Relaxed surfaces of MoB (Cmcm)

Miller indices refer to the conventional cell with roughly a = 3.1 Å, b = 8.5 Å, c = 3.1 Å. A slab's termination, or an adsorbate's site, needn't be the most stable one. Unless it was free, the lattice is the bulk crystal's, which may come from another functional.

A (111) slab (8 B and 8 Mo atoms), relaxed in r2SCAN:
16
Lattice="4.4052 0 0 -1.124 4.3871 0 0 0 21.7857" pbc="T T F"
B 2.805 4.276 7.346
Mo 1.712 0.487 7.647
B 1.739 2.913 7.717
Mo -0.491 2.237 7.957
B 0.631 3.64 9.44
Mo 2.812 4.328 9.664
Mo 1.761 1.674 10.027
B -0.449 2.37 10.195
B 2.878 3.089 11.591
Mo 0.668 3.784 11.759
Mo 4.022 1.13 12.122
B 1.798 1.819 12.345
Mo 2.921 3.222 13.828
Mo 1.842 0.584 14.139
B 0.69 2.545 14.069
B 4.03 1.183 14.44

A (111) slab with CO added as an adsorbate (16 B, 1 C, 16 Mo and 1 O atoms), relaxed in r2SCAN with the first 16 atoms held:
34
Lattice="3.2812 4.3871 0 -5.5292 4.3871 0 0 0 21.7857" pbc="T T F"
B -1.6 4.276 6.096
B 2.805 4.276 6.096
Mo -3.818 4.874 6.397
Mo 0.588 4.874 6.397
B -2.666 2.913 6.467
B 1.739 2.913 6.467
Mo -0.491 2.237 6.707
Mo -1.615 6.624 6.707
B -3.774 3.64 8.19
B 0.631 3.64 8.19
Mo -1.593 4.328 8.414
Mo 2.812 4.328 8.414
Mo -3.768 6.061 8.777
Mo 0.637 6.061 8.777
B -0.449 2.37 8.945
B -1.573 6.757 8.945
B -1.522 3.085 10.309
B -2.645 7.482 10.336
Mo -3.721 3.784 10.518
Mo 0.666 3.786 10.532
Mo -0.388 1.159 10.885
Mo -1.496 5.517 10.87
B -3.725 6.209 11.093
B 0.686 6.239 11.133
Mo -2.594 7.606 12.568
Mo -1.455 3.237 12.708
B -0.416 6.896 12.672
B 0.725 2.515 12.789
Mo 0.746 4.942 12.888
Mo -3.676 4.976 12.884
B -0.341 1.139 13.18
B -1.492 5.614 13.152
C -1.658 3.251 14.72
O -1.791 3.233 15.859

A (111) slab (16 B and 16 Mo atoms), relaxed in HSE06+D4 with the first 16 atoms held:
32
Lattice="3.2812 4.3871 0 -5.5292 4.3871 0 0 0 21.7857" pbc="T T F"
B -1.6 4.276 6.096
B 2.805 4.276 6.096
Mo -3.818 4.874 6.397
Mo 0.588 4.874 6.397
B -2.666 2.913 6.467
B 1.739 2.913 6.467
Mo -0.491 2.237 6.707
Mo -1.615 6.624 6.707
B -3.774 3.64 8.19
B 0.631 3.64 8.19
Mo -1.593 4.328 8.414
Mo 2.812 4.328 8.414
Mo -3.768 6.061 8.777
Mo 0.637 6.061 8.777
B -0.449 2.37 8.945
B -1.573 6.757 8.945
B -1.528 3.095 10.312
B -2.652 7.482 10.312
Mo -3.737 3.785 10.481
Mo 0.668 3.785 10.481
Mo -0.386 1.128 10.821
Mo -1.51 5.515 10.821
B -3.738 6.199 11.054
B 0.667 6.199 11.054
Mo -1.488 3.215 12.515
Mo -2.612 7.602 12.515
B 0.692 2.53 12.712
B -0.432 6.917 12.712
Mo -3.685 4.963 12.811
Mo 0.72 4.963 12.811
B -0.379 1.165 13.104
B -1.503 5.552 13.104

A (111) slab with CO added as an adsorbate (16 B, 1 C, 16 Mo and 1 O atoms), relaxed in HSE06+D4 with the first 16 atoms held:
34
Lattice="3.2812 4.3871 0 -5.5292 4.3871 0 0 0 21.7857" pbc="T T F"
B -1.6 4.276 6.096
B 2.805 4.276 6.096
Mo -3.818 4.874 6.397
Mo 0.588 4.874 6.397
B -2.666 2.913 6.467
B 1.739 2.913 6.467
Mo -0.491 2.237 6.707
Mo -1.615 6.624 6.707
B -3.774 3.64 8.19
B 0.631 3.64 8.19
Mo -1.593 4.328 8.414
Mo 2.812 4.328 8.414
Mo -3.768 6.061 8.777
Mo 0.637 6.061 8.777
B -0.449 2.37 8.945
B -1.573 6.757 8.945
B -1.523 3.088 10.274
B -2.646 7.487 10.307
Mo -3.721 3.787 10.491
Mo 0.661 3.783 10.505
Mo -0.394 1.152 10.835
Mo -1.499 5.519 10.82
B -3.732 6.203 11.051
B 0.679 6.229 11.086
Mo -2.595 7.599 12.507
Mo -1.46 3.229 12.617
B -0.418 6.891 12.606
B 0.722 2.509 12.691
Mo 0.745 4.941 12.811
Mo -3.681 4.972 12.814
B -0.352 1.13 13.096
B -1.499 5.596 13.069
C -1.636 3.22 14.623
O -1.749 3.189 15.757

A (111) slab (14 B and 14 Mo atoms), relaxed in r2SCAN:
28
Lattice="4.4052 0 0 -1.124 4.3871 0 0 0 28.1807" pbc="T T F"
B 2.797 4.289 7.35
Mo 1.708 0.504 7.652
B 1.732 2.926 7.713
Mo -0.496 2.25 7.954
B 0.626 3.626 9.433
Mo 2.801 4.326 9.664
Mo 1.749 1.663 10.007
B -0.456 2.357 10.196
B 2.876 3.064 11.553
Mo 0.666 3.765 11.727
Mo 3.992 1.114 12.179
B 1.793 1.809 12.353
B 0.721 2.522 13.674
Mo 2.926 3.222 13.857
Mo 1.842 0.578 14.324
B 4.047 1.278 14.506
B 2.975 1.991 15.827
Mo 0.776 2.686 16.002
Mo 4.102 0.035 16.454
B 1.892 0.736 16.627
B 0.819 1.443 17.985
Mo 3.019 2.137 18.174
Mo 0.843 3.861 18.516
B 4.142 0.174 18.748
Mo 0.858 1.551 20.227
B 3.036 0.874 20.467
Mo 3.06 3.296 20.529
B 0.847 3.899 20.831

A (010) slab (8 B and 8 Mo atoms), relaxed in r2SCAN:
16
Lattice="3.0827 0 0 0 3.1469 0 0 0 30.5506" pbc="T T F"
B 0.771 0 7.561
Mo 2.312 1.573 7.974
Mo 0.771 0 9.822
B 2.312 1.573 10.502
B 0.771 1.573 11.544
Mo 2.312 0 12.252
Mo 0.771 1.573 14.053
B 2.312 0 14.77
B 0.771 0 15.781
Mo 2.312 1.573 16.497
Mo 0.771 0 18.299
B 2.312 1.573 19.006
B 0.771 1.573 20.048
Mo 2.312 0 20.728
Mo 0.771 1.573 22.577
B 2.312 0 22.989

A (130) slab (14 B and 14 Mo atoms), relaxed in r2SCAN:
28
Lattice="3.0827 0 0 0 6.3495 0 0 0 27.9638" pbc="T T F"
B 0.771 3.844 7.331
B 2.312 3.188 7.552
Mo 0.771 1.569 7.703
Mo 2.312 5.469 7.859
B 0.771 6.157 9.386
Mo 0.771 3.81 9.649
Mo 2.312 1.492 9.893
B 2.312 5.455 10.135
B 0.771 2.174 11.515
Mo 0.771 6.203 11.717
Mo 2.312 3.815 12.002
B 2.312 1.49 12.266
B 0.771 4.516 13.6
Mo 0.771 2.194 13.851
Mo 2.312 6.162 14.113
B 2.312 3.84 14.364
B 0.771 0.517 15.698
Mo 0.771 4.541 15.962
Mo 2.312 2.153 16.247
B 2.312 6.182 16.449
B 0.771 2.901 17.829
Mo 0.771 0.514 18.071
Mo 2.312 4.546 18.314
B 2.312 2.199 18.577
Mo 0.771 2.887 20.105
Mo 2.312 0.437 20.261
B 0.771 5.168 20.412
B 2.312 4.512 20.633

A (150) slab (14 B and 14 Mo atoms), relaxed in r2SCAN:
28
Lattice="3.0827 0 0 0 8.9402 0 0 0 24.3795" pbc="T T F"
Mo 0.771 8.463 7.458
B 2.312 1.022 7.633
B 0.771 4.408 8.028
Mo 2.312 6.14 8.195
B 2.312 3.878 8.515
Mo 0.771 2.225 8.761
B 0.771 7.154 9.518
Mo 2.312 8.862 9.657
Mo 0.771 4.93 10.302
B 2.312 6.636 10.417
B 0.771 1.011 10.988
Mo 2.312 2.726 11.092
Mo 0.771 7.738 11.798
B 2.312 0.515 11.897
B 0.771 3.758 12.483
Mo 2.312 5.475 12.581
Mo 0.771 1.547 13.287
B 2.312 3.262 13.392
B 0.771 6.577 13.962
Mo 2.312 8.283 14.077
Mo 0.771 4.351 14.723
B 2.312 6.06 14.862
Mo 2.312 2.048 15.618
B 0.771 0.395 15.864
Mo 0.771 7.074 16.185
B 2.312 8.805 16.351
B 0.771 3.251 16.746
Mo 2.312 4.75 16.921
